Relaxed surfaces of AlBO3 (P6322)

Miller indices refer to the conventional cell with roughly a = 4.4 Å, c = 4.7 Å. A slab's termination, or an adsorbate's site, needn't be the most stable one. Unless it was free, the lattice is the bulk crystal's, which may come from another functional.

A (11-21) slab (24 Al, 24 B and 72 O atoms), relaxed in r2SCAN:
120
Lattice="7.6938 0 0 0 10.4376 0 0 0 25.9791" pbc="T T F"
O 6.032 9.401 6.848
B 7.231 9.857 7.301
O 1.302 6.439 7.527
O 7.519 0.786 7.573
O 4.915 1.326 7.552
Al 4.588 9.998 7.553
B 3.995 3.986 7.795
O 3.857 5.385 7.84
O 6.631 6.192 7.827
O 0.564 9.099 7.771
O 2.863 0.46 7.87
O 5.327 3.71 7.9
O 3.051 3.005 7.96
Al 6.44 2.18 8.051
O 3.575 8.459 8.107
B 3.666 1.629 8.247
B 0.166 6.523 8.227
Al 2.829 6.795 8.151
O 0.069 3.369 8.251
Al 1.26 0.029 8.726
Al 5.528 5.3 8.864
B 3.55 9.231 9.326
B 0.119 4.083 9.359
O 4.801 9.78 9.56
O 3.828 1.714 9.695
O 0.249 6.83 9.672
O 1.198 1.581 9.815
O 6.479 1.611 9.855
O 5.173 6.956 9.856
Al 2.604 3.003 10.045
O 1.331 4.383 9.986
O 2.821 6.733 9.965
O 6.641 4.441 10.075
O 2.451 9.412 10.069
Al 6.689 7.96 10.191
O 7.527 9.551 10.229
O 3.916 4.358 10.283
B 0.007 1.904 10.424
B 3.986 7.163 10.548
Al 5.033 0.891 10.821
Al 1.358 6 11
B 3.891 4.978 11.482
B 7.584 10.172 11.453
O 0.033 2.509 11.663
O 3.932 7.788 11.749
O 2.673 2.559 11.886
O 5.06 2.559 11.857
Al 6.448 3.932 11.937
O 1.196 7.761 11.929
O 1.109 0.035 12.047
O 6.546 7.729 11.988
Al 2.504 9.131 11.968
O 6.406 0.027 12.082
O 3.83 0.099 12.129
O 2.704 5.268 12.143
O 5.083 5.324 12.092
O 0.057 5.314 12.241
B 3.883 2.863 12.487
B 0.045 8.059 12.616
Al 1.278 1.77 12.908
Al 5.125 6.984 13.071
B 3.892 0.695 13.363
B 0.036 5.89 13.492
O 3.904 3.439 13.738
O 6.551 3.485 13.836
O 7.677 8.655 13.85
O 1.236 3.429 13.887
O 2.559 8.726 13.897
O 4.956 8.718 13.932
O 2.699 1.024 13.991
O 5.043 0.992 14.05
Al 2.601 4.822 14.042
Al 6.351 10.06 14.011
O 1.214 6.195 14.123
O 6.52 6.194 14.093
O 0.085 0.966 14.23
O 3.88 6.245 14.316
B 0.044 3.775 14.497
B 3.737 9.019 14.526
Al 5.204 2.753 14.979
Al 1.186 7.862 15.158
B 0.139 1.591 15.431
B 3.854 6.85 15.555
O 0.069 4.395 15.696
Al 2.842 0.793 15.788
O 3.68 9.64 15.751
O 2.794 4.312 15.904
Al 6.45 5.75 15.935
O 6.298 9.779 15.91
O 6.668 2.021 16.014
O 5.178 4.37 15.993
O 1.326 1.797 16.123
O 2.632 7.143 16.124
O 5.045 7.173 16.164
O 4.096 1.924 16.307
O 7.675 7.04 16.284
O 0.954 9.411 16.419
B 3.966 4.67 16.62
B 7.397 9.96 16.653
Al 1.681 3.453 17.115
Al 5.107 8.725 17.253
O 3.916 5.384 17.728
B 7.513 7.124 17.732
Al 6.676 1.958 17.828
B 4.013 2.23 17.752
O 7.422 0.295 17.872
Al 2.593 6.573 17.928
O 6.898 5.748 18.019
O 0.01 3.369 18.139
O 1.48 5.044 18.079
O 6.71 8.293 18.109
O 2.784 2.562 18.152
B 0.148 4.767 18.184
O 4.411 10.092 18.208
O 1.068 7.427 18.427
O 3.672 7.968 18.406
Al 0.741 9.193 18.426
O 5.149 2.314 18.452
B 3.384 9.333 18.678
O 2.186 9.79 19.131
